Relaxed crystal structures

LiSc2O3 (P-3m1), relaxed in r2SCAN:
{"group": "P-3m1", "cell": {"a": 3.105, "c": 7.493}, "sites": [["Li", "1a", 0, 0, 0], ["Sc", "2d", "1/3", "2/3", 0.6765], ["O", "2d", "1/3", "2/3", 0.1744], ["O", "1b", 0, 0, 0.5]]}

LiSc2O3 (C2/m), relaxed in r2SCAN:
{"group": "C2/m", "cell": {"a": 16.163, "b": 3.104, "c": 7.494, "beta": 89.74}, "sites": [["Li", "2a", 0, 0, 0], ["Li", "4i", 0.3272, 0, -0.0032], ["Sc", "4i", 0.1132, 0, 0.6796], ["Sc", "4i", 0.4431, 0, 0.6797], ["Sc", "4i", 0.7765, 0, 0.67], ["O", "4i", 0.1109, 0, 0.1756], ["O", "4i", 0.446, 0, 0.1778], ["O", "4i", 0.778, 0, 0.1707], ["O", "2c", 0, 0, 0.5], ["O", "4i", 0.3367, 0, 0.4996]]}

Mg2ScO3 (P-3m1), relaxed in r2SCAN:
{"group": "P-3m1", "cell": {"a": 3.001, "c": 7.618}, "sites": [["Sc", "1a", 0, 0, 0], ["Mg", "2d", "1/3", "2/3", 0.6591], ["O", "2d", "1/3", "2/3", 0.1856], ["O", "1b", 0, 0, 0.5]]}

LiSc2O3 (P63/mmc), relaxed in r2SCAN:
{"group": "P6_3/mmc", "cell": {"a": 3.123, "c": 15.084}, "sites": [["Li", "2a", 0, 0, 0], ["Sc", "4f", "1/3", "2/3", 0.6589], ["O", "4f", "1/3", "2/3", 0.0869], ["O", "2b", 0, 0, 0.25]]}

LiTi2O3 (P4/mmm), relaxed in r2SCAN:
{"group": "P4/mmm", "cell": {"a": 3.986, "c": 8.155}, "sites": [["Ti", "2f", 0, 0.5, 0], ["Ti", "2h", 0.5, 0.5, 0.259], ["Li", "2e", 0, 0.5, 0.5], ["O", "1a", 0, 0, 0], ["O", "4i", 0, 0.5, 0.2539], ["O", "1d", 0.5, 0.5, 0.5]]}

LiSc2O3 (P-3m1), relaxed in r2SCAN:
{"group": "P-3m1", "cell": {"a": 3.11, "c": 14.932}, "sites": [["Sc", "1a", 0, 0, 0], ["Sc", "1b", 0, 0, 0.5], ["Sc", "2d", "1/3", "2/3", 0.3252], ["Li", "2d", "1/3", "2/3", 0.8373], ["O", "2d", "1/3", "2/3", 0.0749], ["O", "2c", 0, 0, 0.2509], ["O", "2d", "1/3", "2/3", 0.5907]]}

NaSc2O3 (P-3m1), relaxed in r2SCAN:
{"group": "P-3m1", "cell": {"a": 3.147, "c": 7.993}, "sites": [["Na", "1a", 0, 0, 0], ["Sc", "2d", "1/3", "2/3", 0.6642], ["O", "2d", "1/3", "2/3", 0.1981], ["O", "1b", 0, 0, 0.5]]}

LiSc2O3 (I4/mmm), relaxed in r2SCAN:
{"group": "I4/mmm", "cell": {"a": 3.085, "c": 12.922}, "sites": [["Li", "2a", 0, 0, 0], ["Sc", "4e", 0, 0, 0.3439], ["O", "2b", 0, 0, 0.5], ["O", "4e", 0, 0, 0.1679]]}
